Relaxed point defects in Bi3NbO7 (C2221)

Each is one defect in a periodic cell, named by the atoms that it adds and removes. Nearby atoms may have rearranged, and its site needn't be the most stable one. Unless it was free, the lattice is the bulk crystal's, which may come from another functional.

Pb in place of one Bi atom (Bi17Nb6O42Pb, charge -1), loosely relaxed in r2SCAN:
66
Lattice="3.9405 -5.4571 -7.6116 3.9405 5.4571 -7.6116 7.8811 0 7.6116" pbc="T T T"
Bi 7.504 0.013 -11.389
Nb 11.773 -0.005 -11.411
Bi 5.997 2.848 -9.571
O 7.916 -1.477 -9.483
O 11.825 -0.636 -9.507
O 7.88 1.497 -9.489
Bi 5.828 -2.648 -9.429
O 5.18 1.453 -8.017
O 6.334 -4.144 -7.88
O 10.22 1.271 -7.89
Nb 3.974 -0.001 -7.613
Bi 8.278 -0.007 -7.609
Nb 11.896 0.001 -7.611
O 10.232 -1.279 -7.332
O 6.346 4.137 -7.336
O 5.202 -1.435 -7.197
O 13.142 -1.403 -7.19
Bi 9.74 -2.843 -5.798
Bi 5.817 2.642 -5.778
Bi 6.006 -2.854 -5.654
O 7.88 -1.503 -5.716
O 3.932 0.628 -5.709
O 11.814 0.631 -5.707
O 7.91 1.471 -5.721
Bi 9.958 2.642 -5.662
O 3.953 3.892 -5.565
O 3.937 -3.898 -5.533
O 2.618 -1.391 -4.2
O 10.537 -1.446 -4.209
O 6.611 4.016 -4.207
O 5.546 -1.28 -4.094
O 13.415 -1.265 -4.081
O 9.488 4.175 -4.078
Nb 3.907 0.003 -3.811
Bi 7.517 -0.025 -3.823
Nb 11.767 -0.001 -3.808
O 9.482 -4.195 -3.525
O 5.569 1.254 -3.529
O 13.411 1.273 -3.508
O 6.58 -4.048 -3.403
O 10.493 1.397 -3.409
O 2.701 1.456 -3.399
O 11.847 -3.895 -2.055
O 11.818 3.905 -2.106
Bi 9.97 -2.63 -2.004
O 7.871 -1.497 -1.971
Bi 6.02 2.796 -1.965
O 3.951 -0.623 -1.908
O 11.806 -0.625 -1.9
O 7.894 1.485 -1.923
Bi 9.752 2.803 -1.854
Bi 5.806 -2.632 -1.837
O 9.183 -4.031 -0.405
O 5.272 1.411 -0.386
O 10.191 1.262 -0.27
Pb 0.234 0 0.005
Nb 3.968 -0.006 0.001
Bi 8.237 0.002 0.006
O 10.208 -1.269 0.289
O 5.283 -1.411 0.382
O 7.865 1.474 1.8
Bi 9.753 -2.813 1.861
O 7.882 -1.495 1.887
O 3.949 0.61 1.909
Bi 9.971 2.638 1.997
Bi 7.516 -0.019 3.799

Pb in place of one Bi atom (Bi17Nb6O42Pb, charge +1), loosely relaxed in r2SCAN:
66
Lattice="3.9405 -5.4571 -7.6116 3.9405 5.4571 -7.6116 7.8811 0 7.6116" pbc="T T T"
Bi 7.479 -0.029 -11.404
Nb 11.791 0.002 -11.425
O 7.806 -1.459 -9.627
O 7.88 1.514 -9.562
Bi 6.049 2.816 -9.585
O 11.822 -0.636 -9.513
Bi 5.807 -2.663 -9.444
O 5.253 1.422 -7.996
O 6.318 -4.168 -7.872
O 10.138 1.26 -7.865
Nb 4.005 -0.003 -7.61
Bi 8.208 0.01 -7.594
Nb 11.801 0.001 -7.609
O 6.333 4.166 -7.355
O 10.14 -1.25 -7.347
O 5.258 -1.421 -7.224
O 3.91 -4.075 -6.025
O 3.907 4.029 -5.971
Bi 9.751 -2.808 -5.767
O 7.823 1.447 -5.772
Bi 5.804 2.647 -5.82
Bi 6.029 -2.836 -5.663
O 7.866 -1.554 -5.718
O 3.946 0.61 -5.708
O 11.812 0.648 -5.707
Bi 9.973 2.635 -5.615
O 2.73 -1.496 -4.222
O 10.52 -1.388 -4.216
O 6.619 4.036 -4.23
O 5.59 -1.279 -4.072
O 13.445 -1.271 -4.091
O 9.531 4.201 -4.062
Nb 3.897 -0.016 -3.811
Bi 7.496 -0.007 -3.817
Nb 11.775 0.014 -3.797
O 9.54 -4.183 -3.531
O 13.475 1.245 -3.528
O 5.562 1.253 -3.522
O 6.642 -4.018 -3.392
O 2.623 1.366 -3.389
O 10.614 1.49 -3.369
Bi 6.026 2.825 -2.004
Bi 9.927 -2.633 -1.929
O 7.915 -1.463 -1.906
O 3.969 -0.652 -1.896
O 11.82 -0.624 -1.897
O 7.885 1.542 -1.906
Bi 5.832 -2.636 -1.84
Bi 9.726 2.837 -1.775
O 11.783 -4.054 -1.686
O 11.814 4.088 -1.653
O 9.048 -3.978 -0.399
O 5.263 1.441 -0.409
O 10.19 1.272 -0.236
Pb 0.458 -0.01 -0.009
Nb 4.06 0.004 -0.007
Bi 8.255 -0.013 0.022
O 10.198 -1.279 0.261
O 5.298 -1.401 0.416
O 9.026 3.966 0.42
Bi 9.735 -2.856 1.797
O 7.883 -1.53 1.914
O 3.968 0.644 1.903
Bi 9.941 2.633 1.936
O 7.928 1.425 1.976
Bi 7.506 0.015 3.836

Pb in place of one Bi atom (Bi17Nb6O42Pb, atomic moments summing to 0.9 μB), relaxed in r2SCAN:
66
Lattice="3.9405 -5.4571 -7.6116 3.9405 5.4571 -7.6116 7.8811 0 7.6116" pbc="T T T"
Bi 7.519 -0.062 -11.394
Nb 11.746 0.012 -11.417
O 7.858 -1.499 -9.744
Bi 5.999 2.852 -9.583
Bi 5.788 -2.633 -9.452
O 11.816 -0.617 -9.497
O 7.868 1.535 -9.372
O 5.133 1.501 -8.008
O 6.243 -4.197 -7.882
O 10.184 1.228 -7.801
Nb 4.003 -0.015 -7.605
Nb 11.873 -0.011 -7.603
Bi 8.277 0.07 -7.566
O 10.267 -1.318 -7.308
O 6.299 4.181 -7.31
O 5.337 -1.353 -7.218
O 13.21 -1.363 -7.213
O 3.981 -3.925 -5.936
O 7.883 1.49 -5.906
Bi 9.77 -2.828 -5.772
Bi 5.824 2.632 -5.786
O 3.92 0.628 -5.696
O 11.832 0.616 -5.681
Bi 9.976 2.653 -5.652
Bi 6.042 -2.817 -5.65
O 7.932 -1.49 -5.602
O 3.978 3.996 -5.61
O 2.71 -1.481 -4.194
O 10.63 -1.502 -4.193
O 6.699 3.927 -4.205
O 5.558 -1.251 -4.109
O 13.467 -1.268 -4.063
O 9.522 4.186 -4.065
Bi 7.461 -0.067 -3.804
Nb 3.87 0.019 -3.799
Nb 11.777 0.012 -3.792
O 6.445 -4.153 -3.49
O 9.437 -4.185 -3.48
O 5.511 1.273 -3.5
O 13.412 1.265 -3.474
O 2.556 1.379 -3.412
O 10.463 1.365 -3.393
O 7.759 -1.56 -2.129
O 11.802 3.958 -2.126
Bi 9.945 -2.642 -1.97
Bi 6.011 2.827 -1.97
O 3.934 -0.62 -1.894
O 11.83 -0.648 -1.882
O 11.758 -3.92 -1.8
Pb 5.795 -2.647 -1.84
O 7.848 1.494 -1.807
Bi 9.717 2.8 -1.841
O 9.09 -3.961 -0.378
O 5.141 1.496 -0.394
O 10.185 1.259 -0.265
Nb 4.001 -0.013 0.004
Bi 0.377 0.079 0.037
Bi 8.261 0.078 0.04
O 10.25 -1.282 0.312
O 5.317 -1.366 0.41
O 7.926 1.507 1.669
Bi 9.767 -2.824 1.835
O 3.944 0.619 1.906
O 7.911 -1.498 2
Bi 9.982 2.661 1.956
Bi 7.489 -0.082 3.832

Cu in place of one Bi atom (Bi17CuNb6O42, charge -2), loosely relaxed in r2SCAN:
66
Lattice="3.9405 -5.4571 -7.6116 3.9405 5.4571 -7.6116 7.8811 0 7.6116" pbc="T T T"
Bi 7.5 0.118 -11.492
Nb 11.799 0.003 -11.4
O 7.906 1.448 -9.635
Bi 6.032 2.822 -9.557
O 11.751 -0.61 -9.508
Bi 5.794 -2.753 -9.366
O 7.764 -1.638 -9.303
O 5.244 1.433 -7.968
O 10.09 1.26 -7.883
Bi 8.145 -0.068 -7.619
Nb 3.956 -0.009 -7.614
Nb 11.754 0.032 -7.607
O 5.21 -1.482 -7.253
O 10.109 -1.263 -7.335
O 6.789 3.933 -7.29
O 12.948 -1.413 -7.207
O 3.86 4.276 -6.124
Bi 9.786 -2.877 -5.776
Bi 5.765 2.738 -5.826
Bi 5.997 -2.875 -5.663
O 7.87 -1.456 -5.718
O 3.952 0.575 -5.711
O 11.732 0.692 -5.709
O 7.691 1.496 -5.67
Bi 9.981 2.719 -5.672
O 3.95 -3.687 -5.238
O 10.568 -1.463 -4.21
O 2.555 -1.361 -4.155
O 13.39 -1.226 -4.18
O 6.585 4.081 -4.232
O 5.566 -1.277 -4.149
O 9.519 4.19 -4.031
Bi 7.49 0 -3.917
Nb 3.889 0.01 -3.812
Nb 11.747 -0.011 -3.821
O 9.519 -4.2 -3.456
O 6.645 -3.992 -3.468
O 5.536 1.266 -3.508
O 13.435 1.275 -3.522
O 2.665 1.419 -3.393
O 10.418 1.365 -3.433
O 11.833 3.687 -2.286
O 7.956 -1.583 -1.966
Bi 9.951 -2.689 -1.877
Bi 5.843 -2.626 -1.857
O 4.05 -0.641 -1.922
O 11.825 -0.56 -1.91
O 7.878 1.494 -1.893
Bi 5.991 2.767 -1.923
Bi 9.765 2.784 -1.864
O 11.755 -4.34 -1.549
O 8.965 -3.947 -0.405
O 5.593 1.315 -0.322
O 10.222 1.278 -0.288
O 2.749 1.378 -0.33
Nb 4.067 -0.031 -0.002
Bi 8.052 0.073 -0.017
Cu 11.756 5.42 -0.029
O 5.666 -1.286 0.294
O 10.23 -1.28 0.298
O 7.922 1.616 1.696
Bi 9.753 -2.783 1.872
O 4.065 0.568 1.903
Bi 9.989 2.774 1.85
O 7.883 -1.526 2.022
Bi 7.585 -0.084 4.017

Cu in place of one Bi atom (Bi17CuNb6O42), loosely relaxed in r2SCAN:
66
Lattice="3.9405 -5.4571 -7.6116 3.9405 5.4571 -7.6116 7.8811 0 7.6116" pbc="T T T"
Bi 7.457 0.018 -11.367
Nb 11.758 -0.008 -11.432
O 7.887 -1.431 -9.71
Bi 5.931 2.91 -9.574
O 11.803 -0.628 -9.495
O 7.862 1.509 -9.493
Bi 5.758 -2.772 -9.426
O 5.182 1.474 -7.988
O 10.14 1.251 -7.854
O 6.161 -4.268 -7.746
Nb 4.021 -0.023 -7.631
Nb 11.842 -0.005 -7.62
Bi 8.204 0.054 -7.648
O 10.186 -1.262 -7.32
O 6.275 4.166 -7.285
O 5.314 -1.375 -7.183
O 13.062 -1.424 -7.197
O 4.006 -4.108 -5.982
O 7.804 1.596 -5.986
O 4.019 4.211 -5.874
Bi 9.766 -2.788 -5.786
Bi 5.811 2.568 -5.775
O 7.943 -1.583 -5.661
O 3.945 0.57 -5.695
O 11.812 0.621 -5.679
Bi 6.055 -2.793 -5.624
Bi 9.935 2.646 -5.648
O 2.708 -1.512 -4.194
O 10.544 -1.47 -4.183
O 6.608 3.977 -4.196
O 13.442 -1.304 -4.061
O 9.462 4.162 -4.066
O 5.584 -1.271 -4.016
Nb 3.89 -0.032 -3.824
Nb 11.76 0.008 -3.796
Bi 7.526 0.012 -3.672
O 9.454 -4.215 -3.489
O 5.538 1.258 -3.485
O 13.375 1.27 -3.463
O 6.545 -4.066 -3.384
O 10.441 1.333 -3.363
O 2.625 1.359 -3.396
O 11.78 3.852 -2.247
O 11.81 -3.897 -2.144
Bi 9.957 -2.646 -2.004
O 7.858 -1.408 -2.046
Bi 5.989 2.87 -2.006
O 11.857 -0.693 -1.885
O 3.928 -0.646 -1.87
O 7.85 1.493 -1.881
Bi 5.771 -2.659 -1.839
Bi 9.747 2.839 -1.844
O 9.027 -3.934 -0.379
O 5.082 1.526 -0.411
O 10.23 1.268 -0.277
Nb 4.004 0.004 -0.011
Bi 8.319 0.044 0.052
O 10.233 -1.266 0.295
O 5.292 -1.354 0.426
Cu 1.028 0.011 0.8
Bi 9.747 -2.874 1.759
O 7.922 -1.628 1.814
O 8.141 1.563 1.779
O 3.922 0.629 1.925
Bi 10.001 2.707 1.918
Bi 7.52 -0.013 3.885

Cu in place of one Bi atom (Bi17CuNb6O42, charge -1, atomic moments summing to 0.9 μB), loosely relaxed in r2SCAN:
66
Lattice="3.9405 -5.4571 -7.6116 3.9405 5.4571 -7.6116 7.8811 0 7.6116" pbc="T T T"
Bi 7.554 -0.048 -11.402
O 7.847 -1.472 -9.723
Bi 6.113 2.867 -9.583
O 11.793 -0.527 -9.499
Bi 5.766 -2.619 -9.444
O 8.105 1.632 -9.423
O 5.26 1.448 -7.981
O 6.206 -4.195 -7.878
O 10.221 1.35 -7.788
Bi 8.299 0.231 -7.681
Nb 4.034 -0.002 -7.596
Nb 11.857 0.01 -7.599
O 10.24 -1.246 -7.306
O 6.302 4.177 -7.291
O 5.301 -1.386 -7.209
O 13.164 -1.361 -7.214
O 7.906 1.611 -5.99
O 3.927 -3.967 -5.917
Bi 9.738 -2.785 -5.773
Bi 5.859 2.603 -5.773
O 11.862 0.648 -5.668
O 3.9 0.665 -5.695
Bi 9.957 2.657 -5.701
Bi 6.002 -2.869 -5.63
O 3.967 3.983 -5.632
O 7.902 -1.57 -5.484
O 2.657 -1.466 -4.161
O 10.644 -1.469 -4.204
O 5.454 -1.251 -4.156
O 6.702 3.946 -4.209
O 13.481 -1.256 -4.063
O 9.519 4.217 -4.057
Nb 7.793 -5.417 -3.828
Nb 3.842 0.029 -3.792
Nb 11.806 0.018 -3.784
Bi 7.356 -0.31 -3.656
O 6.413 -4.133 -3.524
O 9.423 -4.132 -3.512
O 13.484 1.256 -3.453
O 2.51 1.419 -3.452
O 5.472 1.257 -3.444
O 10.524 1.39 -3.364
O 7.451 -1.817 -2.115
O 11.919 3.97 -2.115
Bi 9.867 -2.646 -1.956
Bi 6.01 2.815 -1.964
Cu 5.94 -3.022 -1.937
O 3.844 -0.555 -1.893
O 11.846 -0.633 -1.874
O 11.701 -3.865 -1.794
O 7.871 1.541 -1.773
Bi 9.721 2.777 -1.833
O 5.141 1.511 -0.391
O 9.137 -3.959 -0.348
O 10.225 1.27 -0.27
Nb 4.017 -0.026 -0.005
Bi 0.373 0.055 -0.001
Bi 8.274 0.03 0.101
O 10.263 -1.265 0.352
O 5.32 -1.304 0.452
O 7.933 1.42 1.684
Bi 9.769 -2.835 1.842
O 3.918 0.678 1.896
O 7.914 -1.452 1.97
Bi 10.002 2.666 1.97
Bi 7.489 -0.083 3.814

Zn in place of one Bi atom (Bi17Nb6O42Zn, charge -1), loosely relaxed in r2SCAN:
66
Lattice="3.9405 -5.4571 -7.6116 3.9405 5.4571 -7.6116 7.8811 0 7.6116" pbc="T T T"
Bi 7.545 -0.068 -11.46
Nb 11.741 0.025 -11.435
O 7.878 -1.45 -9.727
Bi 6.12 2.854 -9.586
O 11.827 -0.628 -9.503
Bi 5.795 -2.622 -9.438
O 8.051 1.735 -9.371
O 5.264 1.424 -7.992
O 6.209 -4.198 -7.87
O 10.234 1.288 -7.855
Bi 8.285 0.26 -7.706
Nb 4.027 -0.011 -7.609
Nb 11.877 -0.029 -7.616
O 10.263 -1.287 -7.313
O 6.297 4.158 -7.3
O 5.296 -1.403 -7.202
O 7.911 1.654 -6.017
O 3.897 -3.969 -5.907
Bi 9.733 -2.779 -5.777
Bi 5.855 2.609 -5.775
O 3.892 0.629 -5.701
O 11.861 0.6 -5.689
Bi 9.977 2.667 -5.701
Bi 6.017 -2.836 -5.614
O 3.978 4.011 -5.64
O 7.885 -1.576 -5.514
O 2.66 -1.485 -4.177
O 10.638 -1.485 -4.196
O 6.677 3.932 -4.192
O 5.459 -1.259 -4.129
O 13.49 -1.274 -4.08
O 9.524 4.181 -4.076
Nb 3.839 0.012 -3.796
Nb 11.811 0.012 -3.798
Bi 7.346 -0.22 -3.641
O 9.439 -4.183 -3.485
O 13.478 1.243 -3.47
O 6.48 -4.138 -3.437
O 5.468 1.245 -3.435
O 2.513 1.404 -3.447
O 10.539 1.388 -3.388
O 11.824 4.023 -2.091
Bi 9.9 -2.646 -1.96
O 7.414 -1.627 -2.036
Bi 6.003 2.832 -1.961
Zn 5.991 -2.961 -1.867
O 11.852 -0.661 -1.885
O 3.821 -0.58 -1.891
O 11.718 -3.822 -1.79
O 7.858 1.504 -1.805
Bi 9.729 2.787 -1.848
O 9.131 -3.985 -0.375
O 5.131 1.502 -0.386
O 10.233 1.254 -0.284
Bi 0.371 0.043 0.005
Nb 4.016 -0.03 -0.013
Bi 8.258 0.035 0.07
O 10.255 -1.301 0.305
O 5.333 -1.311 0.434
O 9.268 4.071 0.375
O 7.953 1.483 1.667
Bi 9.758 -2.843 1.829
O 3.899 0.632 1.907
O 7.908 -1.431 1.97
Bi 9.994 2.634 1.953
Bi 7.484 -0.074 3.822

Zn in place of one Bi atom (Bi17Nb6O42Zn, charge +1), loosely relaxed in r2SCAN:
66
Lattice="3.9405 -5.4571 -7.6116 3.9405 5.4571 -7.6116 7.8811 0 7.6116" pbc="T T T"
O 7.861 0.22 -13.86
Bi 7.428 0.023 -11.295
O 7.829 -1.384 -9.646
O 11.821 -0.602 -9.487
O 7.874 1.509 -9.454
Bi 6.003 2.887 -9.519
Bi 5.802 -2.665 -9.43
O 5.201 1.432 -7.99
O 6.32 -4.172 -7.898
O 10.121 1.282 -7.834
Nb 3.982 -0.011 -7.59
Nb 11.806 0.014 -7.58
Bi 8.208 0.07 -7.648
O 6.411 4.093 -7.389
O 10.147 -1.223 -7.301
O 5.184 -1.471 -7.197
O 12.98 -1.451 -7.164
Bi 9.789 -2.827 -5.781
O 7.738 1.5 -5.831
Bi 5.836 2.708 -5.83
O 3.921 4.245 -5.78
O 7.788 -1.72 -5.687
O 3.943 0.591 -5.695
O 11.831 0.706 -5.682
Bi 6.03 -2.883 -5.64
Bi 9.933 2.66 -5.6
O 2.709 -1.491 -4.211
O 10.479 -1.356 -4.225
O 6.693 4.007 -4.22
O 5.592 -1.296 -4.065
O 13.416 -1.262 -4.057
O 9.553 4.222 -4.031
Nb 7.871 -5.445 -3.791
Nb 3.892 -0.029 -3.812
Bi 7.47 -0.015 -3.795
Nb 11.745 0.035 -3.768
O 9.537 -4.17 -3.506
O 5.578 1.233 -3.481
O 13.408 1.278 -3.471
O 6.644 -3.998 -3.383
O 2.627 1.37 -3.39
O 10.553 1.485 -3.349
Bi 6.035 2.811 -1.984
O 11.809 -3.983 -1.86
Bi 9.933 -2.606 -1.935
O 7.88 -1.37 -1.929
O 3.986 -0.65 -1.889
O 11.791 -0.635 -1.887
O 7.911 1.567 -1.889
Bi 5.824 -2.608 -1.815
Bi 9.761 2.871 -1.77
O 11.889 4.156 -1.811
Zn 0.669 0.067 -0.46
O 8.999 -3.91 -0.384
O 5.266 1.451 -0.391
O 10.178 1.277 -0.247
Nb 4.025 0.004 0.004
Bi 8.255 0.039 -0.011
O 10.158 -1.259 0.27
O 5.373 -1.331 0.439
Bi 9.705 -2.847 1.772
O 7.956 -1.697 1.904
O 3.927 0.668 1.916
O 8.01 1.55 1.933
Bi 9.915 2.67 1.968
Bi 7.543 0.048 3.96

Zn in place of one Bi atom (Bi17Nb6O42Zn, charge +3), loosely relaxed in r2SCAN:
66
Lattice="3.9405 -5.4571 -7.6116 3.9405 5.4571 -7.6116 7.8811 0 7.6116" pbc="T T T"
Bi 7.407 -0.067 -11.659
O 7.77 -1.72 -9.796
Bi 5.969 2.795 -9.556
Bi 5.909 -2.731 -9.479
O 11.94 -0.271 -9.469
O 7.741 1.469 -9.428
O 6.759 -3.97 -7.933
O 10.044 1.231 -7.883
O 5.33 1.447 -7.947
Bi 8.073 0.122 -7.675
Zn 15.222 -0.204 -7.594
Nb 4.017 -0.01 -7.589
Nb 11.722 0.01 -7.546
O 5.468 -1.31 -7.28
O 6.751 3.985 -7.289
O 10.298 -1.304 -7.179
O 13.234 -1.221 -7.243
O 3.321 -4.234 -5.996
O 3.846 4.038 -5.957
O 7.741 1.361 -5.89
Bi 6.034 -2.862 -5.753
Bi 5.817 2.609 -5.82
Bi 9.784 -2.885 -5.691
O 7.964 -1.888 -5.655
O 3.982 0.659 -5.71
O 11.75 0.79 -5.697
Bi 9.997 2.684 -5.582
O 2.864 -1.604 -4.301
O 10.465 -1.341 -4.275
O 5.657 -1.273 -4.179
O 13.402 -1.183 -4.174
O 6.742 3.997 -4.166
O 9.599 4.292 -3.992
Nb 3.917 -0.045 -3.85
Nb 7.862 -5.425 -3.827
Bi 7.513 -0.042 -3.775
Nb 11.722 0.008 -3.825
O 9.558 -3.971 -3.701
O 13.417 1.438 -3.725
O 6.554 -4.017 -3.523
O 5.566 1.266 -3.522
O 2.545 1.242 -3.437
O 10.492 1.488 -3.445
Bi 5.949 2.781 -1.97
Bi 5.784 -2.696 -1.909
O 7.758 -1.438 -1.884
O 4.107 -0.545 -1.91
O 11.815 -0.481 -1.918
O 7.754 1.334 -1.905
Bi 9.72 2.748 -1.808
Bi 9.912 -2.595 -1.729
O 11.623 3.968 -1.723
O 11.382 -4.301 -1.484
O 10.335 1.38 -0.209
O 8.91 -3.686 -0.118
Bi 7.629 0.033 -0.08
O 5.669 1.437 -0.12
Nb 4.007 -0.043 0.003
O 10.457 -1.468 0.329
O 5.701 -1.187 0.337
Bi 9.693 -2.848 1.826
O 7.732 1.769 1.835
Bi 9.94 2.625 1.793
O 4.06 0.674 1.901
O 8.021 -1.721 2.119
Bi 7.522 0.024 4.231

Zn in place of one Bi atom (Bi17Nb6O42Zn, atomic moments summing to 0.9 μB), loosely relaxed in r2SCAN:
66
Lattice="3.9405 -5.4571 -7.6116 3.9405 5.4571 -7.6116 7.8811 0 7.6116" pbc="T T T"
Bi 7.455 -0.086 -11.72
Nb 11.786 0.002 -11.401
O 7.804 -1.676 -9.746
Bi 5.877 -2.672 -9.451
O 11.775 -0.584 -9.468
Bi 6.026 2.764 -9.541
O 7.797 1.549 -9.42
O 6.743 -3.944 -7.909
O 10.072 1.25 -7.875
O 5.308 1.438 -7.94
Zn 15.461 -0.082 -7.601
Nb 3.962 -0.007 -7.605
Nb 11.761 0.011 -7.587
Bi 8.132 0.072 -7.632
O 5.376 -1.365 -7.284
O 6.721 3.973 -7.301
O 13.141 -1.315 -7.221
O 10.191 -1.248 -7.24
O 3.461 -4.253 -6.03
O 3.941 4.094 -6.001
O 7.752 1.37 -5.883
Bi 5.798 2.637 -5.839
Bi 6.032 -2.797 -5.744
Bi 9.782 -2.83 -5.713
O 7.793 -1.628 -5.686
O 3.949 0.61 -5.698
O 11.769 0.733 -5.7
Bi 9.987 2.719 -5.592
O 2.801 -1.563 -4.232
O 10.555 -1.375 -4.195
O 13.448 -1.217 -4.201
O 6.676 3.977 -4.18
O 5.584 -1.28 -4.115
O 9.55 4.227 -3.997
Bi 7.47 -0.063 -3.836
Nb 3.878 -0.026 -3.813
Nb 11.788 0.046 -3.814
O 13.475 1.312 -3.595
O 5.528 1.25 -3.499
O 9.509 -4.184 -3.38
O 6.584 -4.039 -3.432
O 2.51 1.272 -3.409
O 10.596 1.521 -3.4
O 7.822 -1.476 -2.011
Bi 5.966 2.8 -1.982
Bi 5.804 -2.661 -1.865
O 4.005 -0.609 -1.892
O 11.85 -0.527 -1.909
O 7.843 1.428 -1.904
Bi 9.904 -2.563 -1.819
Bi 9.691 2.785 -1.797
O 11.588 4.146 -1.643
O 11.641 -4.114 -1.504
O 8.92 -3.833 -0.323
O 5.633 1.277 -0.312
O 10.328 1.369 -0.235
Nb 4.003 -0.018 0.011
Bi 7.639 0.1 -0.045
O 10.38 -1.383 0.284
O 5.645 -1.228 0.373
O 7.89 1.656 1.645
Bi 9.693 -2.811 1.799
Bi 9.925 2.571 1.81
O 3.986 0.604 1.928
O 7.924 -1.611 2.015
Bi 7.503 0.072 4.281

Zn in place of one Bi atom (Bi17Nb6O42Zn, charge +2, atomic moments summing to 0.9 μB), loosely relaxed in r2SCAN:
66
Lattice="3.9405 -5.4571 -7.6116 3.9405 5.4571 -7.6116 7.8811 0 7.6116" pbc="T T T"
O 7.822 0.229 -14.033
Nb 11.795 0.008 -11.394
Bi 7.42 0.077 -11.195
O 7.801 -1.307 -9.604
O 11.813 -0.609 -9.481
O 7.884 1.49 -9.464
Bi 6.008 2.887 -9.509
Bi 5.795 -2.641 -9.428
O 5.195 1.438 -7.964
O 6.318 -4.193 -7.917
O 10.117 1.272 -7.823
Nb 3.993 -0.022 -7.586
Nb 11.811 0.006 -7.57
Bi 8.207 0.06 -7.644
O 6.427 4.082 -7.385
O 10.135 -1.23 -7.297
O 5.193 -1.477 -7.189
O 12.964 -1.471 -7.16
O 3.885 4.401 -5.985
O 7.67 1.564 -5.856
Bi 9.765 -2.826 -5.78
Bi 5.846 2.67 -5.823
O 7.803 -1.748 -5.678
O 3.944 0.554 -5.687
O 11.841 0.68 -5.668
Bi 6.041 -2.878 -5.616
Bi 9.942 2.657 -5.59
O 2.703 -1.493 -4.19
O 10.455 -1.364 -4.209
O 6.66 4.019 -4.214
O 5.616 -1.3 -4.051
O 13.42 -1.276 -4.042
O 9.536 4.211 -4.03
Nb 3.888 -0.032 -3.796
Bi 7.482 -0.02 -3.757
Nb 11.735 0.014 -3.764
O 9.534 -4.188 -3.507
O 5.6 1.224 -3.483
O 6.656 -3.979 -3.372
O 13.41 1.247 -3.409
O 2.645 1.387 -3.395
O 10.562 1.475 -3.335
Bi 6.045 2.805 -1.98
O 11.82 -3.962 -1.913
Bi 9.932 -2.628 -1.947
O 7.869 -1.326 -1.917
O 4.001 -0.654 -1.883
O 11.786 -0.662 -1.874
O 7.904 1.579 -1.877
O 11.907 4.157 -1.863
Bi 5.837 -2.598 -1.8
Bi 9.765 2.87 -1.756
Zn 0.767 0.071 -0.616
O 9.009 -3.922 -0.372
O 5.255 1.462 -0.384
O 10.167 1.262 -0.239
Nb 4.037 -0.005 0.021
Bi 8.252 0.03 -0.022
O 10.141 -1.263 0.276
O 5.398 -1.321 0.454
Bi 9.7 -2.844 1.779
O 7.941 -1.731 1.918
O 3.924 0.665 1.922
O 8.069 1.575 1.971
Bi 9.903 2.639 1.986
Bi 7.531 0.042 3.927

Ru in place of one Nb atom (Bi18Nb5O42Ru, charge -3), loosely relaxed in r2SCAN:
66
Lattice="3.9405 -5.4571 -7.6116 3.9405 5.4571 -7.6116 7.8811 0 7.6116" pbc="T T T"
Bi 7.461 -0.03 -11.44
Bi 6.038 2.815 -9.551
O 7.852 -1.523 -9.495
O 11.774 -0.678 -9.478
O 7.861 1.464 -9.544
Bi 5.816 -2.663 -9.432
O 5.342 1.362 -8.025
O 6.272 -4.17 -7.855
O 10.144 1.276 -7.901
Nb 3.969 0.018 -7.593
Bi 8.202 0.003 -7.611
Nb 11.833 -0.016 -7.637
O 6.274 4.158 -7.384
O 5.352 -1.416 -7.258
O 10.174 -1.258 -7.282
O 13.093 -1.388 -7.187
Bi 9.701 -2.861 -5.773
Bi 5.828 2.665 -5.77
O 3.946 -4.015 -5.673
Bi 6.016 -2.828 -5.707
O 7.829 -1.46 -5.727
O 3.942 0.613 -5.734
O 11.766 0.663 -5.713
O 7.897 1.476 -5.745
Bi 9.997 2.703 -5.669
O 3.925 3.905 -5.699
O 2.669 -1.485 -4.187
O 10.506 -1.408 -4.202
O 5.555 -1.258 -4.116
O 13.41 -1.281 -4.145
O 6.595 3.945 -4.125
O 9.556 4.168 -4.006
Nb 7.848 -5.425 -3.852
Bi 7.485 -0.004 -3.867
Nb 11.767 -0.004 -3.824
Nb 3.883 -0.029 -3.739
O 5.574 1.288 -3.555
O 9.504 -4.192 -3.479
O 13.446 1.234 -3.526
O 2.576 1.463 -3.52
O 6.617 -4.007 -3.392
O 10.564 1.456 -3.396
O 7.903 1.52 -1.964
Bi 6.04 2.806 -1.971
Bi 9.928 -2.538 -1.883
O 7.789 -1.469 -1.931
O 11.826 -0.637 -1.926
O 3.919 -0.447 -1.918
O 11.839 4.019 -1.921
O 11.761 -3.943 -1.828
Bi 5.776 -2.62 -1.838
Bi 9.753 2.794 -1.818
O 9.066 -3.97 -0.401
O 5.636 1.288 -0.257
O 10.363 1.328 -0.291
Bi 0.422 -0.013 0.014
Ru 3.977 -0.004 0.006
Bi 7.555 0.029 0.012
O 10.406 -1.447 0.23
O 5.638 -1.283 0.304
Bi 9.752 -2.802 1.815
O 7.913 -1.474 1.941
O 3.954 0.441 1.933
O 7.783 1.535 1.895
Bi 9.954 2.545 1.947
Bi 7.491 0.036 3.911
